Relaxed structures from a DFT study of a free-standing 0.79 nm diameter [111] nanowire of TiN (Fm-3m); 38 atoms per repeat

They can include metastable forms, forms that only their symmetry keeps from distorting, and reference structures, such as a clean host or a free molecule. Many lattices were held, and may come from another functional.

A wire (19 N and 19 Ti atoms), relaxed in PBEsol:
38
Lattice="7.3346 0 0 0 17.9 0 0 -8.95 15.5018" pbc="T F F"
N 3.667 4.475 4.785
N 1.085 2.847 4.932
Ti 0 4.475 4.914
N 6.249 6.103 4.932
Ti 4.64 2.87 4.971
Ti 2.695 6.08 4.971
Ti 2.395 3.597 6.23
N 6.104 3.577 6.196
N 1.231 5.373 6.196
Ti 4.939 5.353 6.23
N 3.667 1.906 6.268
Ti 0 2.018 6.332
Ti 0 6.932 6.332
N 3.667 7.044 6.268
N 6.25 1.22 7.751
Ti 2.695 1.265 7.751
N 1.231 2.68 7.751
Ti 4.939 2.719 7.751
Ti 0 4.475 7.751
N 3.667 4.475 7.751
Ti 2.395 6.231 7.751
N 6.104 6.27 7.751
N 1.085 7.73 7.751
Ti 4.64 7.685 7.751
N 3.667 1.906 9.234
Ti 0 2.018 9.169
Ti 0 6.932 9.17
N 3.667 7.044 9.234
Ti 2.395 3.597 9.272
N 6.104 3.577 9.306
N 1.231 5.373 9.306
Ti 4.939 5.353 9.272
Ti 4.64 2.87 10.531
Ti 2.695 6.08 10.531
N 1.085 2.847 10.57
Ti 0 4.475 10.588
N 6.249 6.103 10.57
N 3.667 4.475 10.717

A wire (19 N and 19 Ti atoms), relaxed in r2SCAN:
38
Lattice="7.3346 0 0 0 17.9 0 0 -8.95 15.5018" pbc="T F F"
N 3.667 4.475 4.772
N 1.094 2.845 4.927
Ti 4.636 2.854 4.943
Ti 7.334 4.475 4.877
Ti 2.699 6.096 4.943
N 6.241 6.105 4.927
Ti 2.393 3.585 6.21
N 6.105 3.571 6.185
N 1.229 5.38 6.184
Ti 4.941 5.365 6.21
N 3.667 1.894 6.261
Ti -0.001 1.986 6.313
Ti 0 6.964 6.314
N 3.667 7.056 6.261
Ti 2.699 1.232 7.751
N 6.242 1.214 7.751
N 1.229 2.666 7.751
Ti 4.941 2.696 7.751
Ti 0 4.475 7.751
N 3.667 4.475 7.751
Ti 2.393 6.254 7.751
N 6.105 6.284 7.751
N 1.093 7.736 7.751
Ti 4.636 7.718 7.751
N 3.667 1.894 9.241
Ti 0 1.986 9.188
Ti 0.001 6.964 9.189
N 3.667 7.056 9.24
Ti 2.393 3.585 9.291
N 6.105 3.57 9.318
N 1.229 5.379 9.317
Ti 4.942 5.365 9.292
N 1.093 2.845 10.574
Ti 4.636 2.854 10.559
Ti 0.001 4.475 10.625
Ti 2.698 6.096 10.559
N 6.241 6.105 10.574
N 3.667 4.475 10.73

A wire (19 N and 19 Ti atoms, net moment 7.1 μB), relaxed in r2SCAN:
38
Lattice="7.3346 0 0 0 17.9 0 0 -8.95 15.5018" pbc="T F F"
Ti 0 4.475 4.85
N 3.667 4.475 4.794
N 1.087 2.851 4.936
Ti 4.663 2.856 4.946
Ti 2.672 6.095 4.946
N 6.247 6.101 4.936
Ti 2.388 3.582 6.205
N 6.103 3.57 6.184
N 1.231 5.38 6.183
Ti 4.946 5.368 6.206
N 3.667 1.913 6.272
Ti 0 1.962 6.3
Ti 0 6.987 6.3
N 3.667 7.037 6.272
Ti 2.671 1.236 7.75
N 6.247 1.224 7.751
N 1.231 2.665 7.751
Ti 4.946 2.69 7.751
Ti 0 4.475 7.751
N 3.667 4.475 7.751
Ti 2.389 6.26 7.751
N 6.103 6.285 7.751
N 1.087 7.726 7.751
Ti 4.663 7.714 7.752
N 3.667 1.913 9.229
Ti 0 1.963 9.202
Ti 0 6.988 9.202
N 3.667 7.037 9.23
Ti 2.389 3.582 9.296
N 6.103 3.57 9.318
N 1.231 5.38 9.318
Ti 4.946 5.368 9.297
N 1.088 2.849 10.565
Ti 4.663 2.855 10.556
Ti 2.672 6.094 10.555
N 6.248 6.099 10.566
Ti 0 4.475 10.652
N 3.667 4.475 10.708
